Relaxed structures from a DFT study of the aqueous cleavage of the Si-O bond of Si(OSiH3)2F-OSiH3 (a cluster model of SiO2) by H2O2 (keeping its O-O bond); 3 further explicit waters

They can include metastable forms and fragments. Learned potentials proposed many of the starting structures.

The reactants' complex (1 F, 17 H, 8 O and 4 Si atoms, singlet), relaxed in B3LYP-D4 in a continuum of water:
30
pbc="F F F"
F 2.457 2.335 1.331
Si 1.286 1.263 1.062
O -0.098 2.015 1.338
Si -1.485 2.36 2.165
O 1.394 0.858 -0.506
Si 2.322 -0.073 -1.536
O 1.599 0.035 2.043
Si 1.258 -1.42 2.75
O -2.253 -0.319 0.275
O -1.031 -0.951 0.705
O -0.676 -2.723 -1.278
O -1.056 -1.002 -3.365
O -1.181 1.215 -1.714
H -1.23 3.553 3.006
H -2.551 2.659 1.187
H -1.859 1.216 3.025
H 3.731 0.374 -1.448
H 2.213 -1.493 -1.14
H 1.791 0.138 -2.897
H 1.098 -2.463 1.715
H 0.039 -1.306 3.579
H 2.417 -1.749 3.612
H -1.94 0.308 -0.426
H -0.893 -1.653 0.008
H -0.812 -2.158 -2.081
H -0.267 -0.929 -3.923
H -1.102 -0.148 -2.876
H -1.382 -3.386 -1.312
H -1.511 2.097 -1.941
H -0.28 1.346 -1.36

The products' complex (1 F, 17 H, 8 O and 4 Si atoms, singlet), relaxed in B3LYP-D4 in a continuum of water:
30
pbc="F F F"
F -3.042 -1.057 2.018
Si -1.635 -0.833 1.286
O -0.887 0.368 2.014
Si -0.463 1.869 2.554
O -0.834 -2.206 1.298
Si 0.294 -3.387 1.05
O 1.47 0.342 -0.616
Si 2.604 -0.107 0.496
O -2.594 0.769 -0.458
O -1.947 -0.524 -0.317
O 0.022 -1.109 -2.299
O -0.45 2.152 -1.182
O -0.435 1.193 -3.798
H 0.844 2.227 1.963
H -1.496 2.847 2.147
H -0.358 1.813 4.029
H 1.064 -3.573 2.3
H -0.422 -4.632 0.694
H 1.192 -2.979 -0.052
H 1.982 -0.75 1.681
H 3.578 -1.057 -0.099
H 3.296 1.129 0.923
H -1.819 1.347 -0.737
H 1.022 -0.313 -1.228
H -0.111 -0.384 -2.954
H -0.773 -1.057 -1.734
H 0.33 1.629 -0.867
H -0.329 3.058 -0.86
H -0.432 1.702 -2.956
H 0.328 1.524 -4.295

An intermediate (1 F, 17 H, 8 O and 4 Si atoms, singlet), relaxed in B3LYP-D4 in a continuum of water:
30
pbc="F F F"
F -1.727 -1.451 -0.141
Si -0.349 -0.679 0.564
O -0.504 -1.549 1.959
Si -1.536 -2.702 2.522
O 0.65 -1.307 -0.634
Si 0.47 -2.652 -1.595
O -1.028 0.817 0.38
Si -2.409 1.401 -0.303
O 1.076 0.237 1.248
O 2.23 -0.596 1.477
O 0.414 4.258 0.139
O 1.989 2.197 0.007
O 1.834 0.808 -2.166
H -2.927 -2.191 2.584
H -1.088 -3.051 3.891
H -1.498 -3.92 1.677
H 1.802 -2.91 -2.191
H -0.508 -2.405 -2.679
H 0.052 -3.817 -0.784
H -3.612 0.927 0.421
H -2.337 2.881 -0.2
H -2.503 1.024 -1.733
H 1.577 1.42 0.588
H 2.358 -1.018 0.604
H -0.527 4.028 0.054
H 0.575 4.91 -0.562
H 1.355 2.991 0.023
H 1.992 1.795 -0.927
H 1.489 0.022 -1.69
H 2.688 0.53 -2.534

An intermediate (1 F, 17 H, 8 O and 4 Si atoms, singlet), relaxed in B3LYP-D4 in a continuum of water:
30
pbc="F F F"
F -0.037 2.321 -0.907
Si 0.369 0.725 -0.496
O 1.948 0.911 -0.934
Si 2.966 2.11 -1.437
O -0.023 0.912 1.083
Si 0.345 0.288 2.562
O 0.776 -1.077 -0.277
Si 2.291 -1.767 -0.594
O -0.802 0.093 -1.564
O -1.82 0.98 -2.079
O -3.085 -1.385 1.342
O -1.053 -2.629 0.213
O -3.697 0.896 -0.009
H 2.532 2.641 -2.751
H 4.31 1.502 -1.563
H 3.003 3.209 -0.443
H -0.042 1.294 3.577
H -0.403 -0.967 2.802
H 1.801 0.017 2.655
H 2.081 -3.203 -0.3
H 3.311 -1.214 0.316
H 2.663 -1.598 -2.011
H -0.057 -1.763 -0.067
H -1.396 1.864 -2.04
H -3.538 1.688 0.527
H -3.295 -0.53 0.884
H -1.393 -3.013 -0.611
H -1.831 -2.146 0.635
H -3.074 0.976 -0.766
H -2.851 -1.138 2.25

A reactant or product on its own (1 F, 7 H, 4 O and 3 Si atoms, singlet), relaxed in B3LYP-D4 in a continuum of water:
15
pbc="F F F"
O -1.942 2.06 -0.513
O -1.399 0.909 -1.218
Si 0.157 0.658 -0.685
F 1.008 1.961 -1.057
O 0.24 0.44 0.894
Si -0.247 0.65 2.463
O 0.696 -0.576 -1.536
Si 1.22 -2.14 -1.717
H -2.695 1.659 -0.039
H -1.7 0.384 2.557
H 0.51 -0.312 3.292
H 0.049 2.039 2.878
H 1.181 -2.817 -0.401
H 2.603 -2.101 -2.24
H 0.321 -2.814 -2.677
